Relaxed structures: amorphous Si78Na22 oxide

A learned potential made each cell by melting and quenching, and DFT then relaxed it at 0 K.

A cell of the glass, with its volume free (Na8O62Si29), relaxed in r2SCAN+rVV10:
99
Lattice="11.2963 0 0 0 11.2963 0 0 0 11.2963" pbc="T T T"
O 5.007 4.507 0.265
Si 0.487 10.285 0.281
O 10.356 9.445 0.353
Si 3.373 4.901 0.546
O 7.38 3.467 0.612
O 2.064 3.872 0.583
Si 10.056 7.901 0.613
Si 4.654 10.112 0.722
O 2.923 6.505 0.881
O 4.52 8.495 0.954
O 8.524 7.825 1.132
O 6.146 10.565 1.106
O 0.049 2.346 1.28
Si 6.28 4.443 1.268
O 6.799 5.989 1.281
O 3.517 10.833 1.613
Si 1.062 3.506 1.799
O 11.019 7.334 1.79
O 0.849 10.762 1.829
Si 3.418 7.681 1.862
O 8.345 0.477 1.95
O 3.715 4.631 2.204
O 0.186 4.787 2.206
Si 7.902 6.752 2.186
Si 6.847 0.183 2.282
O 5.841 1.487 2.35
O 2.252 8.663 2.365
Si 2.257 10.302 2.548
O 9.115 5.779 2.677
O 6.204 4.033 2.825
Si 10.714 6.062 2.754
O 1.893 3.102 3.169
O 4.137 7.184 3.221
Na 9.999 0.682 3.372
Si 5.832 2.606 3.497
Si 3.295 3.896 3.53
O 7.248 7.399 3.49
O 6.557 10.708 3.705
O 4.31 2.748 4.086
O 2.367 10.72 4.068
O 11.224 6.522 4.22
O 9.068 9.886 4.507
O 6.922 2.296 4.616
Na 1.671 1.433 4.744
O 3.245 5.063 4.656
Si 3.985 6.511 4.685
Na 11.016 8.934 4.698
O 10.898 2.149 4.897
Si 7.589 10.232 4.904
Na 4.355 9.849 5.03
Si 6.816 7.381 5.054
O 5.499 6.471 5.235
O 6.621 8.953 5.459
O 3.138 7.481 5.679
O 10.237 4.663 5.799
Si 11.067 6.036 5.786
O 7.514 0.155 6.022
O 7.891 6.716 6.047
Si 7.42 1.771 6.057
Si 10.286 3.016 6.056
O 8.775 2.53 6.455
O 1.207 5.914 6.475
O 10.322 7.345 6.466
O 6.269 2.209 7.105
Si 2.457 6.826 7.06
Si 8.851 7.323 7.194
O 11.131 2.925 7.465
O 3.554 5.719 7.592
O 8.328 8.793 7.684
O 5.625 10.07 7.982
O 2.057 7.902 8.118
O 2.193 3.624 8.357
O 9.016 6.288 8.426
Si 6.902 9.003 8.511
Si 6.016 2.604 8.635
Si 0.615 3.62 8.673
O 4.796 3.637 8.717
Si 3.471 4.565 8.717
O 0.055 5.132 9.033
O 6.336 7.637 8.972
Na 2.814 9.694 9.04
O 7.372 3.187 9.297
O 5.666 1.211 9.414
Si 5.75 10.909 9.399
Si 9.97 5.775 9.604
O 7.209 10.197 9.713
O 0.394 2.732 9.989
O 3.227 5.267 10.152
Na 1.605 7.212 10.227
O 4.55 10.415 10.407
O 9.198 4.679 10.492
Si 8.296 3.341 10.606
O 10.378 7.023 10.573
Na 5.429 6.772 10.663
O 9.29 2.07 10.802
O 1.605 9.475 10.845
O 11.195 0.333 10.852
Si 10.893 1.888 11.072
Na 8.668 10.963 11.225
